Relaxed structures from a DFT study of these cases:
- MoF6 adsorbed on a full inhibitor layer of pyridine (bound by pyridine → C5H4N* + ½ H2; 4.7 per nm²) on bare W(110)
- the reaction MoF6 → MoF5* + F* at a full inhibitor layer of pyridine (bound by pyridine → C5H4N* + ½ H2; 4.7 per nm²) on bare W(110)
- the reaction [C5H4N]* + MoF6 → F* + [C5H4N]MoF5* at a full inhibitor layer of pyridine (bound by pyridine → C5H4N* + ½ H2; 4.7 per nm²) on bare W(110)
- MoF6 adsorbed on a full inhibitor layer of pyridine (bound by pyridine → C5H4N* + ½ H2; 4.7 per nm²), less one molecule per cell, on bare W(110)
- the reaction MoF6 → MoF5* + F* at a full inhibitor layer of pyridine (bound by pyridine → C5H4N* + ½ H2; 4.7 per nm²), less one molecule per cell, on bare W(110)
- the reaction MoF6 → MoF6* (between the inhibitors) at a full inhibitor layer of pyridine (bound by pyridine → C5H4N* + ½ H2; 4.7 per nm²), less one molecule per cell, on bare W(110)

They can include metastable forms and reference structures, such as a clean host or a free molecule. Learned potentials proposed many of the starting structures, and made any amorphous part.

A slab (C35F6H28MoN7W84), relaxed in r2SCAN+rVV10 with the first 42 atoms held:
161
Lattice="12.9382 0 0 -5.9863 11.47 0 0 0 27.5" pbc="T T F"
W 3.862 0.273 6
W 11.586 0.819 6
W 6.373 1.365 6
W 1.159 1.912 6
W 8.883 2.458 6
W 3.669 3.004 6
W -1.545 3.55 6
W 6.179 4.096 6
W 0.965 4.643 6
W 8.69 5.189 6
W 3.476 5.735 6
W -1.738 6.281 6
W 5.986 6.827 6
W 0.772 7.374 6
W 8.497 7.92 6
W 3.283 8.466 6
W -1.931 9.012 6
W 5.793 9.558 6
W 0.579 10.104 6
W -4.635 10.651 6
W 3.09 11.197 6
W 0 0 8.235
W 7.724 0.546 8.235
W 2.51 1.092 8.235
W 10.235 1.639 8.235
W 5.021 2.185 8.235
W -0.193 2.731 8.235
W 7.531 3.277 8.235
W 2.317 3.823 8.235
W 10.042 4.37 8.235
W 4.828 4.916 8.235
W -0.386 5.462 8.235
W 7.338 6.008 8.235
W 2.124 6.554 8.235
W -3.09 7.101 8.235
W 4.635 7.647 8.235
W -0.579 8.193 8.235
W 7.145 8.739 8.235
W 1.931 9.285 8.235
W -3.283 9.832 8.235
W 4.441 10.378 8.235
W -0.772 10.924 8.235
W 5.8 9.546 10.439
W -4.632 10.625 10.445
W 3.856 0.271 10.473
W 11.575 0.813 10.487
W 6.367 1.364 10.488
W 1.162 1.899 10.47
W 8.87 2.455 10.477
W 3.685 3.038 10.469
W -1.546 3.54 10.485
W 6.205 4.104 10.482
W 0.971 4.627 10.459
W 8.71 5.187 10.464
W 3.479 5.75 10.497
W -1.739 6.28 10.473
W 5.997 6.825 10.49
W 0.771 7.382 10.468
W 8.498 7.924 10.469
W 3.274 8.477 10.45
W -1.913 9.006 10.464
W 0.575 10.114 10.477
W 3.098 11.191 10.462
W 2.498 1.093 12.575
W 5.046 2.184 12.646
W 2.286 3.782 12.635
W -0.371 5.45 12.606
W 6.923 11.463 12.637
W 7.818 0.529 12.699
W 10.261 1.677 12.701
W -0.185 2.784 12.681
W 7.547 3.266 12.66
W 9.985 4.396 12.669
W 7.28 6.006 12.704
W 2.147 6.564 12.67
W -3.13 7.125 12.652
W 4.649 7.7 12.657
W -0.581 8.209 12.651
W 7.125 8.754 12.692
W 1.887 9.26 12.676
W -3.261 9.86 12.709
W 4.454 10.378 12.666
W -0.836 10.893 12.67
W 4.845 4.892 12.751
C -1.328 6.643 14.187
N 5.504 0.814 14.327
C 6.741 1.553 14.297
N -2.497 5.812 14.327
C -0.254 1.154 14.431
C 3.503 4.518 14.435
N 11.51 1.922 14.474
N 2.358 5.313 14.455
C 2.398 10.27 14.548
C 6.057 6.046 14.556
N 4.994 6.948 14.601
N 7.658 9.121 14.75
C -3.936 9.394 14.705
N 3.751 10.56 14.681
H 0.017 7.957 15.262
H 3.864 0.166 15.422
C -0.885 7.354 15.353
C 4.813 0.673 15.52
C 7.193 2.081 15.55
C 1.523 5.259 15.547
H 0.626 5.85 15.479
H 1.452 0.515 15.575
C 0.532 1.089 15.615
H 8.139 2.607 15.571
C 11.161 2.575 15.633
H 4.693 3.16 15.568
H 10.262 3.172 15.58
C 3.783 3.737 15.58
H 9.041 5.004 15.625
C 9.875 5.684 15.579
H 0.558 10.079 15.626
H 3.467 7.85 15.668
C 1.619 10.276 15.719
H 7.202 4.696 15.775
C 6.438 5.458 15.781
C 4.33 7.197 15.756
H 5.934 8.855 15.835
C 6.994 9.04 15.907
C -3.265 9.51 15.932
H -2.197 9.671 15.924
C 4.286 10.861 15.877
H 5.341 11.096 15.886
C -1.488 7.193 16.568
C 5.312 1.112 16.703
C 6.532 1.839 16.722
C 2.988 3.759 16.697
C 1.819 4.539 16.668
C -2.593 6.318 16.685
C 0.108 1.66 16.788
C -1.074 2.43 16.794
C 5.848 5.806 16.979
C 4.75 6.676 16.957
C 2.174 10.555 16.957
C 3.531 10.87 17.033
C 7.622 9.186 17.13
C -3.943 9.412 17.138
H -1.103 7.705 17.443
H 1.136 4.574 17.508
H 4.754 0.934 17.614
H 3.259 3.19 17.579
F 8.729 3.818 17.563
H -3.08 6.148 17.635
H 0.683 1.54 17.699
H 6.934 2.196 17.658
H -1.432 2.919 17.69
H 1.56 10.568 17.849
H 6.195 5.369 17.908
H 4.214 6.929 17.863
H 7.049 9.102 18.044
H 3.993 11.144 17.973
H -3.409 9.505 18.078
F 9.05 1.947 19.358
F 10.65 4.088 19.362
F 8.518 5.66 19.423
F 6.927 3.552 19.474
Mo 8.793 3.802 19.469
F 8.853 3.774 21.317

A slab (C35F6H28MoN7W84, net moment 1 μB), relaxed in r2SCAN+rVV10 with the first 42 atoms held:
161
Lattice="12.9382 0 0 -5.9863 11.47 0 0 0 27.5" pbc="T T F"
W 3.862 0.273 6
W 11.586 0.819 6
W 6.373 1.365 6
W 1.159 1.912 6
W 8.883 2.458 6
W 3.669 3.004 6
W -1.545 3.55 6
W 6.179 4.096 6
W 0.965 4.643 6
W 8.69 5.189 6
W 3.476 5.735 6
W -1.738 6.281 6
W 5.986 6.827 6
W 0.772 7.374 6
W 8.497 7.92 6
W 3.283 8.466 6
W -1.931 9.012 6
W 5.793 9.558 6
W 0.579 10.104 6
W -4.635 10.651 6
W 3.09 11.197 6
W 0 0 8.235
W 7.724 0.546 8.235
W 2.51 1.092 8.235
W 10.235 1.639 8.235
W 5.021 2.185 8.235
W -0.193 2.731 8.235
W 7.531 3.277 8.235
W 2.317 3.823 8.235
W 10.042 4.37 8.235
W 4.828 4.916 8.235
W -0.386 5.462 8.235
W 7.338 6.008 8.235
W 2.124 6.554 8.235
W -3.09 7.101 8.235
W 4.635 7.647 8.235
W -0.579 8.193 8.235
W 7.145 8.739 8.235
W 1.931 9.285 8.235
W -3.283 9.832 8.235
W 4.441 10.378 8.235
W -0.772 10.924 8.235
W 3.274 8.477 10.45
W 5.801 9.546 10.439
W -4.633 10.624 10.444
W 3.856 0.271 10.473
W 11.575 0.814 10.488
W 6.367 1.364 10.487
W 1.161 1.899 10.47
W 8.87 2.454 10.478
W 3.684 3.039 10.469
W -1.546 3.54 10.486
W 6.205 4.104 10.483
W 0.971 4.628 10.46
W 8.71 5.186 10.464
W 3.479 5.75 10.498
W -1.738 6.28 10.474
W 5.997 6.825 10.491
W 0.771 7.383 10.468
W 8.499 7.924 10.469
W -1.913 9.006 10.464
W 0.576 10.114 10.477
W 3.098 11.191 10.462
W 2.498 1.092 12.575
W 5.045 2.182 12.643
W 2.288 3.783 12.636
W -0.368 5.45 12.607
W 6.923 11.461 12.638
W 7.815 0.529 12.698
W 10.262 1.676 12.704
W -0.184 2.784 12.68
W 7.547 3.266 12.661
W 9.986 4.395 12.667
W 7.281 6.005 12.703
W 2.149 6.565 12.67
W -3.129 7.126 12.651
W 4.649 7.701 12.658
W -0.581 8.209 12.65
W 7.126 8.754 12.693
W 1.89 9.26 12.677
W -3.262 9.86 12.71
W 4.454 10.376 12.665
W -0.837 10.893 12.669
W 4.846 4.893 12.751
C -1.328 6.656 14.185
N 5.504 0.811 14.326
C 6.737 1.554 14.295
N -2.484 5.809 14.324
C -0.25 1.155 14.431
C 3.498 4.521 14.434
N 11.514 1.92 14.475
N 2.357 5.322 14.458
C 2.393 10.277 14.548
C 6.064 6.045 14.557
N 5 6.945 14.602
C -3.935 9.392 14.706
N 3.745 10.568 14.678
N 7.658 9.121 14.751
H 0.01 7.973 15.262
H 3.866 0.158 15.422
C -0.886 7.361 15.354
C 4.813 0.672 15.518
C 7.186 2.088 15.545
H 0.631 5.868 15.487
H 1.457 0.515 15.575
C 0.536 1.089 15.615
H 8.13 2.618 15.567
C 11.163 2.571 15.635
H 4.686 3.159 15.564
H 10.261 3.164 15.586
C 3.777 3.739 15.578
H 9.066 4.981 15.624
C 1.525 5.272 15.553
C 9.892 5.67 15.577
H 0.553 10.084 15.625
H 3.477 7.847 15.673
C 1.614 10.286 15.718
H 7.218 4.7 15.774
C 6.45 5.457 15.78
C 4.339 7.194 15.758
H 5.934 8.862 15.836
C 6.994 9.043 15.908
C -3.264 9.506 15.933
H -2.196 9.667 15.925
C 4.279 10.877 15.873
H 5.335 11.111 15.882
C -1.483 7.189 16.57
C 5.307 1.119 16.7
C 6.522 1.852 16.718
C 2.986 3.766 16.698
C 1.82 4.548 16.672
C -2.58 6.303 16.685
C 0.112 1.66 16.788
C -1.071 2.428 16.796
C 5.86 5.802 16.98
C 4.762 6.67 16.958
C 2.167 10.579 16.954
C 3.522 10.898 17.029
C 7.624 9.185 17.131
C -3.941 9.407 17.139
H -1.1 7.698 17.447
F 8.738 3.813 17.501
H 1.138 4.585 17.513
H 4.749 0.945 17.612
H 3.258 3.197 17.58
H -3.058 6.119 17.637
H 0.688 1.541 17.699
H 6.916 2.223 17.653
H -1.431 2.918 17.693
H 1.552 10.6 17.846
H 6.209 5.361 17.907
H 4.227 6.923 17.865
H 7.051 9.102 18.045
H 3.978 11.191 17.966
H -3.407 9.496 18.079
F 9.091 1.884 19.226
F 10.689 4.095 19.272
F 6.925 3.52 19.407
Mo 8.82 3.741 19.415
F 8.53 5.596 19.358
F 8.921 3.517 21.241

A slab (C35F6H28MoN7W84), relaxed in r2SCAN+rVV10 with the first 42 atoms held:
161
Lattice="12.9382 0 0 -5.9863 11.47 0 0 0 27.5" pbc="T T F"
W 3.862 0.273 6
W 11.586 0.819 6
W 6.373 1.365 6
W 1.159 1.912 6
W 8.883 2.458 6
W 3.669 3.004 6
W -1.545 3.55 6
W 6.179 4.096 6
W 0.965 4.643 6
W 8.69 5.189 6
W 3.476 5.735 6
W -1.738 6.281 6
W 5.986 6.827 6
W 0.772 7.374 6
W 8.497 7.92 6
W 3.283 8.466 6
W -1.931 9.012 6
W 5.793 9.558 6
W 0.579 10.104 6
W -4.635 10.651 6
W 3.09 11.197 6
W 0 0 8.235
W 7.724 0.546 8.235
W 2.51 1.092 8.235
W 10.235 1.639 8.235
W 5.021 2.185 8.235
W -0.193 2.731 8.235
W 7.531 3.277 8.235
W 2.317 3.823 8.235
W 10.042 4.37 8.235
W 4.828 4.916 8.235
W -0.386 5.462 8.235
W 7.338 6.008 8.235
W 2.124 6.554 8.235
W -3.09 7.101 8.235
W 4.635 7.647 8.235
W -0.579 8.193 8.235
W 7.145 8.739 8.235
W 1.931 9.285 8.235
W -3.283 9.832 8.235
W 4.441 10.378 8.235
W -0.772 10.924 8.235
W 6.374 1.347 10.434
W 8.714 5.194 10.435
W 5.811 9.564 10.444
W -4.624 10.636 10.441
W 3.862 0.287 10.488
W 11.572 0.804 10.461
W 1.152 1.9 10.465
W 8.857 2.449 10.454
W 3.667 3.027 10.462
W -1.551 3.533 10.479
W 6.188 4.099 10.503
W 0.956 4.654 10.459
W 3.505 5.744 10.477
W -1.738 6.302 10.503
W 6.011 6.84 10.499
W 0.776 7.368 10.483
W 8.505 7.933 10.475
W 3.293 8.457 10.494
W -1.924 9.008 10.455
W 0.565 10.096 10.497
W 3.101 11.179 10.462
W 2.371 3.825 12.549
W -0.237 2.716 12.634
W 7.528 3.236 12.63
W 9.958 4.307 12.647
W 12.886 0.061 12.671
W 7.795 0.5 12.682
W 2.43 1.103 12.661
W 10.238 1.647 12.691
W 5.05 2.217 12.682
W 4.862 4.908 12.721
W -0.366 5.48 12.666
W 7.345 6.002 12.667
W 2.119 6.492 12.689
W -3.128 7.121 12.721
W 4.762 7.656 12.667
W 7.143 8.754 12.73
W 1.856 9.331 12.676
W -3.263 9.898 12.685
W 4.455 10.361 12.654
W -0.844 10.97 12.678
W -0.632 8.187 12.778
C 6.751 1.668 14.244
N 5.553 0.861 14.341
N 2.667 2.509 14.318
C 3.907 3.222 14.296
F -0.193 3.946 14.264
F 2.524 7.926 14.272
C 6.303 6.014 14.527
C 2.257 10.606 14.514
C 12.159 0.653 14.622
N 5.071 6.664 14.619
N 3.589 10.254 14.592
N 10.876 1.17 14.705
N 10.129 4.884 14.679
F 2.101 5.599 14.712
C -3.143 6.205 14.703
C -3.883 9.569 14.722
Mo 0.654 7.058 14.788
N 7.783 9.057 14.805
F -0.781 8.486 14.932
H 0.904 2.132 15.329
C 1.861 2.601 15.43
H 8.071 2.939 15.384
H 3.91 0.365 15.507
C 7.201 2.294 15.455
C 4.3 3.799 15.531
C 4.886 0.818 15.557
H 10.822 3.227 15.642
H 5.3 4.179 15.6
H 0.424 10.591 15.627
H 7.839 5.03 15.659
C 6.913 5.575 15.732
H 5.189 9.649 15.703
C 4.136 9.861 15.75
C 1.488 10.449 15.68
H 0.902 0.037 15.793
C -0.114 0.4 15.841
C 10.412 4.203 15.792
F -0.497 5.945 15.757
C 4.468 6.786 15.843
C 10.262 1.269 15.898
H 9.222 1.549 15.872
H 3.471 7.187 15.881
C -3.222 9.849 15.935
H -2.172 10.088 15.902
C -3.251 6.779 15.972
H -3.447 7.821 16.043
H 6.289 8.276 15.979
C 7.232 8.791 15.994
C 2.23 3.218 16.58
C 3.507 3.8 16.645
F 1.417 7.46 16.578
C 5.407 1.31 16.705
C 6.618 2.06 16.662
C 3.41 9.773 16.916
C 2.051 10.057 16.88
C 6.377 5.86 16.963
C 5.111 6.46 17.01
C 12.226 0.611 17.069
C 10.901 1.032 17.098
C 10.246 4.73 17.057
C -3.063 6.064 17.139
C 7.821 9.142 17.199
C -3.85 9.71 17.166
H 1.535 3.248 17.409
H 4.846 1.203 17.624
H 7.026 2.502 17.564
H 3.872 4.235 17.566
H 3.904 9.453 17.825
H 1.428 9.915 17.753
H 10.479 4.126 17.924
H 6.911 5.594 17.869
H 4.598 6.651 17.945
H -0.167 0.404 17.983
H 10.348 1.146 18.022
H -3.168 6.562 18.097
H 7.301 8.931 18.125
H -3.322 9.959 18.08

A slab (C35F6H28MoN7W84, net moment 1.1 μB), relaxed in r2SCAN+rVV10 with the first 42 atoms held:
161
Lattice="12.9382 0 0 -5.9863 11.47 0 0 0 27.5" pbc="T T F"
W 3.862 0.273 6
W 11.586 0.819 6
W 6.373 1.365 6
W 1.159 1.912 6
W 8.883 2.458 6
W 3.669 3.004 6
W -1.545 3.55 6
W 6.179 4.096 6
W 0.965 4.643 6
W 8.69 5.189 6
W 3.476 5.735 6
W -1.738 6.281 6
W 5.986 6.827 6
W 0.772 7.374 6
W 8.497 7.92 6
W 3.283 8.466 6
W -1.931 9.012 6
W 5.793 9.558 6
W 0.579 10.104 6
W -4.635 10.651 6
W 3.09 11.197 6
W 0 0 8.235
W 7.724 0.546 8.235
W 2.51 1.092 8.235
W 10.235 1.639 8.235
W 5.021 2.185 8.235
W -0.193 2.731 8.235
W 7.531 3.277 8.235
W 2.317 3.823 8.235
W 10.042 4.37 8.235
W 4.828 4.916 8.235
W -0.386 5.462 8.235
W 7.338 6.008 8.235
W 2.124 6.554 8.235
W -3.09 7.101 8.235
W 4.635 7.647 8.235
W -0.579 8.193 8.235
W 7.145 8.739 8.235
W 1.931 9.285 8.235
W -3.283 9.832 8.235
W 4.441 10.378 8.235
W -0.772 10.924 8.235
W 6.374 1.346 10.436
W 8.713 5.194 10.435
W 5.812 9.563 10.447
W -4.624 10.636 10.443
W 3.861 0.285 10.488
W 11.573 0.805 10.461
W 1.151 1.9 10.467
W 8.857 2.45 10.454
W 3.668 3.026 10.459
W -1.551 3.532 10.475
W 6.187 4.099 10.504
W 0.954 4.656 10.458
W 3.505 5.747 10.478
W -1.737 6.301 10.5
W 6.01 6.841 10.498
W 0.779 7.372 10.481
W 8.505 7.933 10.476
W 3.289 8.458 10.497
W -1.923 9.005 10.459
W 0.565 10.096 10.496
W 3.1 11.178 10.461
W 2.375 3.824 12.543
W -0.239 2.727 12.634
W 7.53 3.238 12.63
W 9.963 4.309 12.649
W -0.364 5.484 12.636
W 4.455 10.366 12.647
W 12.888 0.064 12.676
W 7.796 0.499 12.683
W 2.429 1.103 12.665
W 10.243 1.654 12.69
W 5.052 2.215 12.681
W 4.865 4.904 12.72
W 7.341 6.001 12.668
W 2.128 6.485 12.694
W -3.128 7.118 12.72
W 4.76 7.652 12.674
W 7.144 8.754 12.73
W 1.841 9.33 12.689
W -3.261 9.901 12.687
W -0.842 10.967 12.679
W -0.629 8.184 12.792
C 6.75 1.668 14.241
N 5.552 0.862 14.341
N 2.669 2.516 14.315
C 3.908 3.231 14.292
F -0.164 3.979 14.257
F 2.572 7.933 14.257
C 6.308 6.023 14.537
C 2.263 10.612 14.518
C 12.162 0.661 14.626
N 5.084 6.686 14.634
N 3.598 10.266 14.589
N 10.881 1.185 14.705
N 10.16 4.896 14.679
F 2.12 5.627 14.73
C -3.138 6.21 14.705
C -3.887 9.569 14.72
Mo 0.686 7.092 14.835
N 7.778 9.061 14.807
F -0.789 8.51 14.93
H 0.907 2.138 15.328
C 7.198 2.302 15.448
C 1.863 2.61 15.428
H 8.068 2.947 15.374
H 3.91 0.368 15.51
C 4.3 3.809 15.527
C 4.884 0.825 15.557
H 10.891 3.254 15.639
H 5.301 4.189 15.596
H 0.442 10.618 15.648
H 7.84 5.026 15.661
C 6.918 5.577 15.738
H 5.207 9.677 15.695
C 4.154 9.89 15.747
C 1.507 10.479 15.693
H 0.901 0.044 15.802
C -0.112 0.413 15.847
C 10.457 4.219 15.791
F -0.483 5.996 15.804
C 10.27 1.301 15.897
H 9.233 1.59 15.87
C 4.487 6.813 15.859
H 3.497 7.231 15.9
C -3.222 9.851 15.93
H -2.173 10.088 15.893
C -3.264 6.78 15.974
H -3.487 7.815 16.047
H 6.284 8.289 15.989
C 7.229 8.802 15.999
C 2.231 3.23 16.577
C 3.508 3.812 16.641
F 1.44 7.554 16.6
C 5.404 1.324 16.702
C 6.613 2.076 16.656
C 3.44 9.827 16.923
C 2.083 10.116 16.897
C 6.386 5.859 16.972
C 5.125 6.468 17.024
C 12.229 0.638 17.073
C 10.908 1.071 17.1
C 10.275 4.741 17.056
C -3.066 6.065 17.14
C 7.82 9.157 17.201
C -3.848 9.72 17.162
H 1.536 3.258 17.406
H 4.843 1.221 17.622
H 7.02 2.523 17.556
H 3.875 4.245 17.562
H 3.944 9.524 17.833
H 1.469 10 17.78
H 10.519 4.141 17.923
H 6.917 5.582 17.876
H -0.165 0.434 17.989
H 10.357 1.198 18.023
H 4.615 6.658 17.961
H -3.187 6.558 18.099
H 7.301 8.953 18.129
H -3.318 9.974 18.074

A slab (C35H28N7W84), relaxed in r2SCAN+rVV10 with the first 42 atoms held:
154
Lattice="12.9382 0 0 -5.9863 11.47 0 0 0 25" pbc="T T F"
W 3.862 0.273 6
W 11.586 0.819 6
W 6.373 1.365 6
W 1.159 1.912 6
W 8.883 2.458 6
W 3.669 3.004 6
W -1.545 3.55 6
W 6.179 4.096 6
W 0.965 4.643 6
W 8.69 5.189 6
W 3.476 5.735 6
W -1.738 6.281 6
W 5.986 6.827 6
W 0.772 7.374 6
W 8.497 7.92 6
W 3.283 8.466 6
W -1.931 9.012 6
W 5.793 9.558 6
W 0.579 10.104 6
W -4.635 10.651 6
W 3.09 11.197 6
W 0 0 8.235
W 7.724 0.546 8.235
W 2.51 1.092 8.235
W 10.235 1.639 8.235
W 5.021 2.185 8.235
W -0.193 2.731 8.235
W 7.531 3.277 8.235
W 2.317 3.823 8.235
W 10.042 4.37 8.235
W 4.828 4.916 8.235
W -0.386 5.462 8.235
W 7.338 6.008 8.235
W 2.124 6.554 8.235
W -3.09 7.101 8.235
W 4.635 7.647 8.235
W -0.579 8.193 8.235
W 7.145 8.739 8.235
W 1.931 9.285 8.235
W -3.283 9.832 8.235
W 4.441 10.378 8.235
W -0.772 10.924 8.235
W 0.956 4.638 10.43
W 8.704 5.181 10.436
W 3.872 0.284 10.49
W 11.574 0.809 10.485
W 6.372 1.369 10.491
W 1.164 1.907 10.464
W 8.865 2.458 10.46
W 3.682 3.026 10.489
W -1.553 3.541 10.475
W 6.18 4.102 10.521
W 3.477 5.734 10.492
W -1.74 6.268 10.462
W 5.982 6.824 10.479
W 0.773 7.375 10.482
W 8.478 7.924 10.453
W 3.282 8.477 10.45
W -1.916 9.001 10.456
W 5.803 9.564 10.481
W 0.562 10.113 10.466
W -4.633 10.649 10.485
W 3.095 11.184 10.476
W 7.778 0.536 12.648
W 2.492 1.088 12.635
W -0.157 2.719 12.641
W 7.548 3.265 12.648
W 2.226 3.818 12.631
W -0.406 5.461 12.646
W 2.076 6.58 12.583
W -3.122 7.128 12.628
W 4.662 7.643 12.627
W 7.176 8.758 12.647
W -3.21 9.833 12.643
W -0.765 10.908 12.645
W 10.23 1.622 12.695
W 10.011 4.341 12.65
W 7.35 6.028 12.664
W -0.578 8.2 12.658
W 1.895 9.238 12.702
W 4.451 10.343 12.694
W 12.904 0.034 12.756
W 4.966 2.219 12.772
W 4.862 4.893 12.807
C 6.923 1.821 14.245
C -1.721 6.796 14.236
C -4.116 11.145 14.243
N 5.893 0.791 14.289
N -1.861 5.352 14.319
N -4.923 9.95 14.274
C -0.661 1.723 14.514
C 6.282 6.079 14.517
N 5.003 6.647 14.497
C 4.078 3.816 14.61
N 2.728 4.155 14.624
N 10.925 1.457 14.696
C 2.563 9.659 14.706
N 3.914 9.938 14.744
C -1.341 7.475 15.443
H 7.293 8.346 15.416
H -1.26 8.557 15.392
C 2.423 0.096 15.501
C 5.567 0.243 15.525
H 3.032 0.996 15.498
H 1.169 2.113 15.529
C 7.507 2.194 15.499
H 8.286 2.95 15.459
H 3.276 7.17 15.537
C 7.875 9.259 15.479
H -1.174 10.939 15.484
H 10.942 3.69 15.562
C -1.772 4.747 15.557
C 0.127 1.879 15.665
H 1.032 4.707 15.658
C 4.288 6.797 15.658
C 4.634 3.466 15.841
C 2.048 4.343 15.766
H 7.843 5.356 15.809
C 6.843 5.777 15.789
H 5.655 10.173 15.83
C 10.427 1.255 15.924
H 5.678 3.227 15.888
H 0.848 9.262 15.921
C 1.907 9.485 15.934
C 4.592 9.976 15.899
H 9.392 0.96 15.978
C -1.191 6.821 16.632
C -4.504 9.676 16.639
C 6.157 0.615 16.689
C 7.159 1.618 16.688
C -1.448 5.423 16.691
C -3.734 10.87 16.659
C -0.407 1.784 16.939
C 6.181 6.088 16.949
C 4.859 6.581 16.877
C 3.895 3.5 17.02
C 2.597 4.002 16.99
C 11.187 1.44 17.067
C 2.601 9.535 17.137
C 3.971 9.773 17.121
H -0.939 7.371 17.532
H -4.644 9.076 17.53
H 5.863 0.115 17.603
H 7.654 1.909 17.607
H -1.403 4.88 17.627
H -3.271 11.217 17.576
H 0.221 1.942 17.81
H 4.284 6.784 17.771
H 2.007 4.127 17.89
H 6.65 5.924 17.914
H 10.724 1.287 18.034
H 4.363 3.212 17.956
H 4.562 9.8 18.028
H 2.081 9.37 18.076

A slab (C35F6H28MoN7W84), relaxed in r2SCAN+rVV10 with the first 42 atoms held:
161
Lattice="12.9382 0 0 -5.9863 11.47 0 0 0 27.5" pbc="T T F"
W 3.862 0.273 6
W 11.586 0.819 6
W 6.373 1.365 6
W 1.159 1.912 6
W 8.883 2.458 6
W 3.669 3.004 6
W -1.545 3.55 6
W 6.179 4.096 6
W 0.965 4.643 6
W 8.69 5.189 6
W 3.476 5.735 6
W -1.738 6.281 6
W 5.986 6.827 6
W 0.772 7.374 6
W 8.497 7.92 6
W 3.283 8.466 6
W -1.931 9.012 6
W 5.793 9.558 6
W 0.579 10.104 6
W -4.635 10.651 6
W 3.09 11.197 6
W 0 0 8.235
W 7.724 0.546 8.235
W 2.51 1.092 8.235
W 10.235 1.639 8.235
W 5.021 2.185 8.235
W -0.193 2.731 8.235
W 7.531 3.277 8.235
W 2.317 3.823 8.235
W 10.042 4.37 8.235
W 4.828 4.916 8.235
W -0.386 5.462 8.235
W 7.338 6.008 8.235
W 2.124 6.554 8.235
W -3.09 7.101 8.235
W 4.635 7.647 8.235
W -0.579 8.193 8.235
W 7.145 8.739 8.235
W 1.931 9.285 8.235
W -3.283 9.832 8.235
W 4.441 10.378 8.235
W -0.772 10.924 8.235
W 8.718 5.189 10.433
W 3.279 8.461 10.445
W -1.923 9.003 10.426
W 3.091 11.183 10.448
W 3.856 0.282 10.475
W 11.569 0.802 10.479
W 6.369 1.367 10.48
W 1.169 1.918 10.459
W 8.873 2.46 10.452
W 3.696 3.028 10.492
W -1.546 3.538 10.476
W 6.188 4.098 10.513
W 0.964 4.65 10.472
W 3.487 5.732 10.5
W -1.721 6.286 10.489
W 6.001 6.836 10.5
W 0.766 7.371 10.462
W 8.499 7.94 10.458
W 5.788 9.548 10.457
W 0.543 10.097 10.459
W -4.66 10.636 10.459
W 7.771 0.528 12.61
W 2.497 1.107 12.573
W -0.148 2.67 12.65
W 7.523 3.251 12.636
W 7.354 6.004 12.642
W 2.107 6.598 12.649
W 1.901 9.259 12.624
W -0.824 10.952 12.61
W 6.911 11.426 12.632
W 10.212 1.605 12.689
W 2.262 3.798 12.679
W 10.002 4.307 12.68
W -0.365 5.422 12.657
W -3.081 7.125 12.662
W 4.685 7.642 12.662
W 7.168 8.726 12.745
W -3.279 9.881 12.666
W 4.433 10.337 12.674
W 4.958 2.26 12.789
W 4.791 4.944 12.815
W -0.598 8.239 12.8
N 6.035 0.648 14.237
C 6.899 1.802 14.225
C -0.621 1.396 14.404
C 6.357 5.991 14.514
C 3.828 3.989 14.572
N 5.156 6.696 14.59
N 10.942 1.381 14.662
N 10.088 4.963 14.732
C -2.982 6.322 14.663
F 1.996 6.644 14.742
F -0.608 8.24 14.708
C 2.497 9.553 14.683
C -3.955 9.834 14.694
N 3.829 9.897 14.704
N 2.405 4.085 14.801
F -0.128 5.315 14.777
N 7.824 9.103 14.805
H 1.272 0.883 15.264
H -0.72 10.527 15.35
C -0.178 11.462 15.441
C 0.211 0.965 15.452
C 7.433 2.202 15.493
H 8.132 3.031 15.487
H 5.607 3.368 15.527
H 0.788 2.969 15.557
C 4.536 3.328 15.566
H 7.887 5.014 15.653
C 6.942 5.53 15.718
H 5.561 10.212 15.745
C 1.774 3.332 15.805
C 4.568 6.873 15.806
H 3.63 7.397 15.799
H -2.869 8.112 15.822
C 4.519 9.954 15.843
H -2.572 11.051 15.804
C 10.479 1.2 15.9
H 10.449 3.283 15.856
C 10.282 4.343 15.902
C -2.879 7.038 15.863
H 0.861 8.932 15.918
C 1.883 9.276 15.908
C -3.408 10.369 15.878
H 9.406 1.198 16.016
H 6.447 8.172 16.015
C 7.34 8.769 16.007
Mo 1.308 5.386 16.167
C 6.287 0.434 16.627
C 7.12 1.58 16.664
C 3.922 2.749 16.709
C -0.269 0.809 16.753
C 2.567 2.695 16.802
C 6.38 5.791 16.941
C 11.324 1.008 16.988
C 5.156 6.468 16.978
F 0.456 6.896 16.975
C 10.31 5.015 17.105
C -2.723 6.4 17.078
C 2.596 9.336 17.101
C 3.937 9.683 17.073
C -3.916 10.036 17.121
C 7.923 9.183 17.192
F 0.137 4.468 17.371
F 2.69 5.571 17.391
H 4.549 2.336 17.49
H 0.088 11.331 17.521
H 0.411 0.568 17.559
H 7.549 1.923 17.599
H 2.062 2.226 17.637
H 6.878 5.484 17.854
H 4.655 6.684 17.909
H 10.897 0.939 17.98
H 10.493 4.465 18.019
H -2.635 6.981 17.989
H 2.106 9.067 18.031
H 4.545 9.724 17.969
H -3.458 10.428 18.024
H 7.501 8.858 18.134
